Relaxed structures: amorphous Hf70Sc18Al12 oxynitride with 50% N

A learned potential made each cell by melting and quenching, and DFT then relaxed it at 0 K.

A cell of the glass, with its volume free (Al5Hf28N30O29Sc7), relaxed in r2SCAN+rVV10:
99
Lattice="10.815 0 0 0 10.815 0 0 0 10.815" pbc="T T T"
Hf 6.483 4.225 0.216
N 10.772 1.243 0.425
N 7.631 8.469 0.387
Hf 5.926 7.341 0.541
O 2.579 3.936 0.749
Al 9.428 8.205 0.817
N 2.776 1.328 1.074
N 9.838 6.367 1.111
O 8.119 3.553 1.207
N 2.008 6.481 1.322
N 2.507 9.355 1.344
Hf 0.661 10.383 1.449
N 5.587 0.272 1.468
N 5.385 3.114 1.723
Hf 0.831 4.882 1.671
Hf 9.556 2.283 1.752
N 6.669 5.804 1.765
O 4.951 8.108 2.103
O 9.912 9.215 2.221
Hf 3.783 10.674 2.325
Hf 3.362 2.901 2.418
Hf 8.642 5.372 2.443
Al 6.327 1.626 2.526
O 8.075 1.177 2.581
Hf 2.865 7.636 2.676
N 10.081 3.931 2.849
N 10.797 0.813 3.114
Hf 5.631 4.949 3.369
N 1.698 3.676 3.475
O 3.812 5.967 3.548
Hf 9.073 10.465 3.605
N 3.267 1.226 3.806
Hf 5.817 8.367 4.006
O 7.488 9.276 3.972
N 1.573 8.344 4.091
O 3.983 9.304 4.054
O 7.397 4.217 4.189
N 9.4 6.263 4.218
O 6.073 1.528 4.297
O 4.459 3.527 4.255
Hf 1.29 1.75 4.352
N 6.233 6.476 4.735
Hf 10.511 4.458 4.868
Sc 2.866 4.664 4.943
Hf 0.064 7.58 5.114
Al 4.508 1.852 5.247
Al 7.966 5.838 5.293
O 9.829 9.425 5.252
O 8.53 0.69 5.358
Sc 7.49 2.505 5.506
N 1.127 5.684 5.711
Hf 2.566 9.332 5.662
N 10.787 2.579 5.803
O 1.346 0.217 5.909
O 5.912 8.825 6.062
O 3.11 2.7 6.265
O 3.993 0.224 6.424
Sc 7.925 9.306 6.352
N 8.853 4.57 6.485
O 3.962 5.446 6.451
Hf 10.188 0.468 6.551
Hf 5.439 6.808 6.622
O 5.824 2.463 6.711
O 7.909 7.237 6.658
N 1.018 8.226 6.831
N 3.744 8.077 6.936
Hf 2.325 6.587 7.337
O 8.644 1.926 7.548
Hf 2.403 1.269 7.626
Sc 10.111 3.259 7.612
O 6.816 10.482 7.603
Hf 4.902 9.789 7.768
Sc 4.446 3.785 7.93
N 9.596 9.85 7.915
O 6.092 5.531 7.967
Sc 8.088 5.756 8.036
N 0.432 1.5 8.447
Hf 6.864 1.576 8.516
O 2.744 4.926 8.556
O 2.804 10.255 8.605
Hf 0.024 8.283 8.666
O 9.882 6.553 8.903
N 3.135 2.356 9.12
O 5.288 0.421 9.334
N 1.982 7.365 9.339
N 5.791 3.073 9.483
Hf 9.815 0.284 9.614
O 8.131 4.923 9.86
N 4.968 8.691 9.887
N 7.926 0.79 10.149
Hf 2.944 8.974 10.124
Al 9.759 5.453 10.334
Hf 1.453 2.431 10.379
Hf 2.862 5.68 10.389
N 0.249 4.167 10.547
N 10.668 9.327 10.523
Sc 4.505 1.815 10.58
O 4.854 5.693 10.59
Hf 6.561 10.197 10.717

A cell of the glass, with its volume free (Al5Hf29N30O31Sc7), relaxed in r2SCAN+rVV10:
102
Lattice="10.8669 0 0 0 10.8669 0 0 0 10.8669" pbc="T T T"
O 7.303 0.448 0.047
O 7.073 3.436 0.082
Hf 4.859 6.842 0.105
Hf 2.249 5.156 0.215
N 0.376 9.805 0.217
Hf 2.616 9.593 0.53
Sc 9.673 0.27 0.703
Hf 8.025 5.067 0.71
N 0.563 6.253 0.702
Al 0.021 3.347 1.005
Hf 10.44 8.122 1.115
Hf 6.043 2.001 1.211
Hf 6.71 9.622 1.212
N 4.391 8.649 1.359
O 2.627 0.449 1.55
N 1.807 3.688 1.506
N 3.715 5.823 1.514
N 8.754 9.439 1.519
N 10.645 1.685 1.876
O 1.732 8.396 1.947
O 9.69 4.214 2.158
O 6.944 5.675 2.306
N 5.858 0.239 2.418
O 5.055 3.386 2.474
Al 3.237 7.308 2.504
N 7.57 2.389 2.589
Sc 0.282 5.66 2.799
Al 9.326 2.535 2.859
Hf 3.232 4.108 2.987
O 6.82 8.41 2.984
N 10.238 7.491 3.093
Hf 1.395 0.74 3.351
Sc 4.687 9.565 3.359
Al 6.122 6.854 3.484
Hf 8.806 8.985 3.629
O 2.894 2.188 3.68
N 2.012 6.52 3.699
O 4.508 7.518 3.732
Al 6.93 1.055 3.792
Sc 6.7 3.976 3.758
N 10.667 10.142 3.937
Hf 1.127 8.497 4.012
N 2.651 9.957 4.054
O 0.987 4.206 4.197
O 9.444 2.195 4.566
N 7.967 10.642 4.572
N 6.267 5.762 4.928
O 3.587 4.45 5.015
O 6.416 2.291 5.056
O 8.37 4.281 5.226
N 0.913 1.455 5.292
O 5.305 9.861 5.318
Hf 9.952 0.427 5.531
Hf 1.727 5.739 5.558
Hf 2.572 2.543 5.665
Hf 10.413 3.701 5.652
N 8.467 8.166 5.693
O 10.487 5.837 5.945
Sc 3.433 10.241 5.923
Sc 7.986 6.053 6.124
O 1.192 7.846 6.059
Hf 7.106 9.738 6.28
Hf 4.964 5.335 6.447
O 3.515 1.149 6.714
Hf 7.578 2.834 6.672
N 1.367 3.833 6.834
O 8.178 0.687 6.88
Hf 10.158 8.057 6.943
N 3.152 6.099 7.074
O 10.666 10.073 7.052
N 9.5 2.956 7.307
O 6.814 4.712 7.465
O 3.259 9.096 7.501
N 4.491 3.55 7.589
N 6.085 7.574 7.613
O 9.048 6.526 8.06
N 5.913 10.61 8.054
Hf 2.213 7.534 8.166
Sc 4.751 1.479 8.299
Hf 2.699 4.262 8.28
O 6.774 2.253 8.506
O 8.327 9.283 8.474
Hf 4.974 8.947 8.571
N 0.311 8.071 8.812
Hf 7.827 0.397 8.9
Hf 10.604 2.766 8.945
Hf 7.534 7.429 9.088
Hf 0.524 10.265 9.104
O 1.539 5.775 9.152
Hf 5.833 4.042 9.376
N 9.92 0.882 9.487
N 2.48 0.042 9.669
N 1.696 3.12 9.719
Hf 10.472 6.098 9.667
O 4.06 5.184 9.83
O 3.426 7.906 9.83
N 6.607 5.862 10.233
N 9.902 4.115 10.322
O 6.196 8.564 10.293
N 4.651 2.268 10.364
Hf 2.745 1.774 10.828
O 8.967 6.945 10.826

A cell of the glass, with its volume free (Al5Hf29N31O31Sc8), relaxed in r2SCAN+rVV10:
104
Lattice="10.8656 0 0 0 10.8656 0 0 0 10.8656" pbc="T T T"
Al 0.161 0.145 0.039
O 7.184 5.386 0.095
N 4.643 6.448 0.124
Hf 2.837 2.773 0.301
O 9.662 6.011 0.343
O 7.745 8.184 0.374
N 9.847 3.342 0.492
Hf 2.662 6.632 0.826
Sc 9.732 8.114 0.812
N 2.313 8.59 1.008
N 1.274 1.388 1.164
N 1.549 4.613 1.291
Hf 6.33 6.993 1.387
N 10.53 9.88 1.456
Al 5.466 10.109 1.462
Hf 8.485 4.652 1.589
O 3.818 10.734 1.647
Al 7.447 1.65 1.816
Hf 0.289 2.982 2.133
O 3.417 2.618 2.35
Al 1.035 8.768 2.321
O 9.195 1.474 2.382
N 10.801 7.263 2.411
N 5.564 8.59 2.53
N 6.452 0.337 2.616
N 7.714 6.2 2.74
Hf 2.451 0.686 2.768
N 7.44 3.246 2.838
O 5.089 5.789 2.899
O 10.012 4.547 3.018
Al 0.806 5.688 3.08
N 2.563 6.593 3.182
Hf 3.467 4.469 3.343
Hf 10.088 10.726 3.299
N 1.19 10.092 3.714
Sc 9.298 6.964 3.81
O 1.553 4.083 3.862
Hf 4.42 7.556 3.882
O 0.149 1.918 3.96
Sc 6.49 4.74 4.002
Hf 6.873 9.601 3.954
N 8.913 9.075 4.058
Sc 5.31 1.577 4.186
Hf 8.907 2.596 4.341
O 3.097 1.1 4.635
N 4.781 3.528 4.553
O 0.232 6.352 4.822
O 6.163 7.889 5.002
O 8.916 0.661 5.077
N 3.251 8.72 5.252
N 5.973 10.808 5.367
Sc 1.626 2.736 5.489
O 3.556 5.738 5.471
Hf 2.064 7.049 5.452
O 7.195 2.513 5.562
O 9.246 4.084 5.717
Hf 1.837 10.413 5.794
N 6.569 5.127 6.009
Hf 9.489 8.95 6.131
N 8.857 7.07 6.357
Hf 4.758 4.154 6.588
O 0.993 4.282 6.569
Sc 4.655 9.749 6.571
Hf 7.425 0.754 6.696
N 0.856 1.172 6.691
Hf 10.322 5.518 6.669
Hf 6.791 6.975 6.78
N 0.524 9.163 6.891
N 3.081 3.043 7.115
Hf 7.777 3.838 7.308
O 3.186 10.853 7.303
O 1.313 6.638 7.35
O 5.19 8.088 7.383
N 8.486 9.996 7.495
Sc 10.279 0.378 7.911
N 8.649 2 7.957
Hf 2.318 4.858 8.092
N 5.926 3.153 8.192
O 6.186 0.143 8.283
Hf 2.166 1.656 8.293
N 4.248 5.521 8.257
O 7.105 5.495 8.436
N 9.719 4.982 8.597
O 7.186 7.896 8.798
Hf 1.047 8.208 8.791
O 3.067 8.531 9.118
Sc 4.853 7.784 9.291
O 0.127 1.435 9.483
N 1.781 3.524 9.527
Hf 8.535 6.457 9.546
O 10.038 7.976 9.545
Hf 7.443 9.767 9.492
Hf 5.5 1.656 9.568
Hf 5.509 4.82 9.697
O 1.164 10.074 9.716
N 3.448 1.174 9.931
O 1.535 6.358 9.907
Hf 8.972 2.014 9.969
O 9.185 10.792 10.102
Hf 0.223 4.71 10.363
N 5.373 9.652 10.494
Hf 3.172 10.01 10.555
N 7.134 1.656 10.847
O 4.764 3.324 10.779

A cell of the glass, with its volume free (Al5Hf28N30O29Sc7), relaxed in r2SCAN+rVV10:
99
Lattice="10.7682 0 0 0 10.7682 0 0 0 10.7682" pbc="T T T"
Hf 9.049 6.239 0.026
N 2.004 2.508 0.13
O 1.773 10.329 0.072
O 7.465 2.917 0.235
N 10.225 4.54 0.232
N 9.891 9.994 0.311
Al 1.286 4.239 0.39
N 6.556 0.161 0.706
Hf 0.828 8.615 0.702
Sc 0.321 1.045 0.857
O 2.461 7.418 1.049
N 4.964 3.608 1.058
O 4.025 1.044 1.194
N 7.453 5.49 1.448
N 4.743 8.865 1.618
Hf 8.82 3.411 1.699
Hf 5.918 7.149 1.674
Hf 8.55 9.113 1.678
N 9.371 1.469 1.864
N 9.862 7.454 1.914
Hf 3.086 2.728 2.094
O 1.753 4.312 2.156
Hf 5.193 10.651 2.449
N 1.383 9.196 2.709
O 1.643 1.39 2.773
Hf 5.79 4.034 2.89
Hf 3.224 8.023 2.906
N 4.781 6.185 2.978
N 7.229 7.947 3.029
N 7.447 2.805 3.21
Hf 8.535 6.202 3.186
N 9.731 4.535 3.38
Al 0.738 4.922 3.456
N 9.334 9.785 3.522
Hf 8.48 0.97 3.626
N 4.457 2.595 3.663
O 6.694 10.6 3.802
O 1.408 6.574 3.863
Hf 10.746 8.241 3.895
N 3.665 10.005 3.891
Hf 1.79 10.703 4.109
O 7.075 5.188 4.35
Hf 7.754 8.925 4.771
O 9.647 1.846 5.026
Sc 8.358 3.556 4.991
O 1.365 4.254 5.01
Hf 5.593 6.423 5.033
N 9.158 7.248 4.968
O 3.661 7.445 5.061
O 4.358 4.784 5.378
O 0.573 9.41 5.483
Hf 4.724 2.773 5.673
Hf 2.548 5.83 5.686
Sc 4.49 9.364 5.691
N 6.193 8.235 5.924
O 8.182 10.619 5.986
O 1.314 0.953 6.112
N 6.708 2.613 6.258
O 4.865 0.662 6.381
Hf 0.954 3.004 6.546
Hf 10.052 0.33 6.722
Hf 9.588 6.391 6.736
O 8.958 4.481 6.77
N 0.856 6.694 6.846
N 2.989 2.751 6.963
O 6.274 5.863 6.95
N 3.112 9.517 7.088
Hf 6.8 0.609 7.378
Hf 3.176 0.719 7.472
Hf 1.467 8.578 7.491
O 10.139 2.096 7.555
O 3.086 5.416 7.563
Sc 6.892 4.134 7.69
O 8.595 7.791 7.75
Sc 6.564 7.569 7.929
N 0.72 4.228 8.221
O 0.129 9.848 8.153
O 8.606 0.009 8.424
O 6.085 9.609 8.397
Al 1.625 5.874 8.524
Hf 3.268 3.623 8.928
O 6.937 1.701 8.994
N 5.275 3.797 9.023
Hf 9.763 3.625 9.056
O 2.266 7.599 9.103
N 3.962 1.256 9.254
N 8.028 5.123 9.315
Hf 9.228 9.066 9.329
O 10.487 7.492 9.911
O 10.056 1.949 10.108
N 2.432 5.183 10.108
N 5.197 6.816 10.329
Al 3.31 6.757 10.376
Sc 5.872 9.25 10.388
Sc 8.342 1.021 10.48
Hf 6.165 4.911 10.472
Al 2.847 0.897 10.618
Hf 5.57 1.969 10.578
N 7.716 8.215 10.597

A cell of the glass, with its volume free (Al4Hf29N30O31Sc8), relaxed in r2SCAN+rVV10:
102
Lattice="10.9178 0 0 0 10.9178 0 0 0 10.9178" pbc="T T T"
Hf 10.76 0.287 0.001
Hf 0.224 3.48 0.132
N 1.558 1.718 0.226
Hf 1.691 8.182 0.176
Hf 8.133 4.193 0.413
Hf 7.013 7.136 0.526
Hf 4.708 4.923 0.788
Hf 3.087 0.751 1.208
O 0.067 7.341 1.233
Sc 6.555 1.556 1.32
N 2.808 9.613 1.29
O 10.136 10.041 1.445
O 4.906 6.958 1.464
N 8.369 5.985 1.69
Hf 5.183 9.142 1.705
N 5.462 3.363 1.915
O 0.038 4.601 1.855
O 5.117 0.215 2.081
N 8.248 2.989 2.251
O 3.285 5.046 2.394
N 7.03 8.356 2.442
O 7.813 0.357 2.467
O 2.112 7.406 2.714
Hf 8.723 9.503 2.698
N 2.783 1.643 3.014
Al 2.426 9.166 3.094
Hf 0.314 6.581 3.156
Hf 3.873 3.334 3.348
Hf 4.066 6.72 3.341
Hf 9.931 3.751 3.36
O 10.625 1.824 3.481
Al 8.896 1.248 3.554
Hf 7.708 6.525 3.639
N 4.218 8.934 3.663
Hf 6.848 3.504 3.752
N 5.806 5.497 3.841
O 9.555 7.831 3.805
N 1.137 10.018 4.086
O 0.618 4.862 4.192
Hf 4.823 0.109 4.263
N 5.349 2.124 4.298
Hf 1.494 1.075 4.417
O 9.252 10.526 4.439
N 8.55 4.823 4.517
N 8.163 2.137 4.966
O 0.841 7.347 5.029
Hf 10.691 9.083 5.33
N 3.576 4.016 5.401
O 3.854 6.817 5.354
N 6.324 10.42 5.439
N 3.354 0.605 5.727
O 6.923 6.986 5.841
O 1.107 2.422 5.897
Sc 1.496 4.498 5.9
Hf 5.285 5.445 5.933
Sc 5.616 8.639 6.104
Hf 4.569 2.463 6.2
Hf 8.056 0.338 6.285
Hf 8.439 3.688 6.437
N 6.226 3.704 6.487
Sc 2.271 7.568 6.459
O 9.278 9.644 6.832
N 10.45 4.294 6.909
N 1.062 9.32 7.044
O 3.804 8.761 7.118
Hf 2.719 10.549 7.416
N 9.119 1.933 7.463
O 9.863 7.187 7.499
N 1.925 5.893 7.574
Hf 0.152 2.445 7.677
Hf 7.898 7.028 7.746
O 7.741 5.099 8.003
O 4.845 5.978 7.956
N 6.507 8.56 8.009
O 7.023 0.372 8.109
O 1.804 1.245 8.264
O 4.495 2.408 8.273
Hf 0.037 5.494 8.47
Hf 10.531 8.981 8.535
Sc 5.925 4.259 8.841
Al 3.261 5.798 8.853
O 4.063 10.469 8.971
Sc 4.668 8.483 9.055
N 1.068 3.702 9.158
Sc 5.452 0.941 9.312
Sc 8.398 1.497 9.358
Hf 7.487 9.581 9.549
N 9.466 10.525 9.476
Hf 2.797 2.558 9.581
O 0.275 7.295 9.696
O 3.1 7.304 9.908
O 6.962 2.87 10.005
N 3.746 4.418 9.988
N 8.468 7.747 9.998
O 1.049 9.711 9.98
N 9.777 4.99 10.279
O 6.958 0.387 10.646
N 6.445 5.352 10.637
N 5.879 8.828 10.698
O 4.305 1.637 10.824
N 9.695 2.138 10.838
Al 9.828 6.733 10.912

A cell of the glass, with its volume free (Al5Hf28N30O29Sc7), relaxed in r2SCAN+rVV10:
99
Lattice="10.6855 0 0 0 10.6855 0 0 0 10.6855" pbc="T T T"
N 3.766 8.602 0.089
Hf 10.309 8.83 0.144
N 3.436 0.674 0.219
Hf 2.227 4.232 0.503
N 6.535 6.599 0.685
O 0.627 10.634 0.705
Hf 4.796 2.127 0.806
Hf 7.72 0.259 0.898
O 3.472 5.955 0.862
N 1.347 7.953 0.962
O 6.086 3.714 1.112
O 6.206 9.482 1.079
O 9.117 1.754 1.23
O 9.391 7.203 1.266
Hf 2.432 9.814 1.396
Sc 4.955 7.729 1.504
O 8.829 4.781 1.552
O 0.923 5.114 1.808
O 3.264 3.142 1.93
O 6.355 1.411 2.24
Sc 7.621 3.31 2.313
Sc 7.749 8.167 2.283
N 8.83 9.883 2.38
Al 10.039 5.766 2.53
Hf 2.082 6.729 2.6
N 3.498 0.393 3.019
Hf 10.107 0.798 2.989
N 3.25 8.42 2.957
Al 2.771 2.057 3.189
Hf 5.473 10.541 3.181
O 0.814 9.878 3.295
O 4.351 6.208 3.411
O 0.262 7.162 3.425
N 6.013 8.561 3.432
O 1.081 1.983 3.611
O 8.725 2.17 3.693
N 6.491 4.108 3.977
N 9.588 4.945 4.217
N 8.35 7.607 4.216
Al 4.604 7.762 4.239
O 1.991 5.522 4.539
Hf 2.46 9.702 4.53
O 3.495 2.932 4.632
Hf 10.118 8.804 4.561
Hf 4.491 4.708 4.69
Al 9.361 3.246 4.881
Hf 7.687 5.738 4.883
N 6.117 0.208 5.088
O 9.818 0.19 5.054
Al 0.44 4.988 5.264
Hf 6.467 2.4 5.431
Hf 7.03 8.809 5.39
O 6.083 7.007 5.651
N 3.953 8.623 5.705
Hf 2.007 2.293 5.935
N 1.041 8.641 5.853
N 2.696 0.412 5.968
N 0.139 3.219 6.066
Sc 2.233 6.938 6.191
N 8.177 2.912 6.262
O 5.729 4.205 6.277
O 3.822 5.645 6.432
O 8.441 5.936 6.691
N 8.761 8.663 6.742
Hf 4.638 10.667 6.731
O 0.591 5.869 6.839
Hf 9.687 1.408 7.015
N 5.387 1.917 7.303
Sc 4.828 7.402 7.389
O 7.926 0.523 7.518
N 2.599 3.19 7.626
Hf 1.64 9.706 7.631
Hf 9.893 7.154 7.838
Hf 4.456 4.104 7.894
Hf 8.283 4.322 7.898
O 2.855 7.794 7.952
N 5.844 9.214 7.967
N 0.721 0.856 8.13
Sc 0.603 4.126 8.419
Hf 7.873 9.403 8.437
N 3.379 10.54 8.417
Hf 6.944 1.956 8.661
N 9.206 2.572 8.713
O 4.598 5.978 8.867
N 9.629 5.376 9.031
N 0.578 8.367 9.005
N 6.651 4.169 9.066
Hf 2.611 1.673 9.162
O 8.629 7.756 9.463
O 1.747 5.368 9.556
Hf 2.356 7.296 9.911
Hf 4.78 10.069 9.867
N 3.958 3.379 10.002
N 8.905 10.374 10.025
N 6.171 1.024 10.219
Sc 10.213 1.388 10.15
O 1.116 2.825 10.169
Hf 5.361 5.107 10.571
Hf 8.401 5.996 10.661
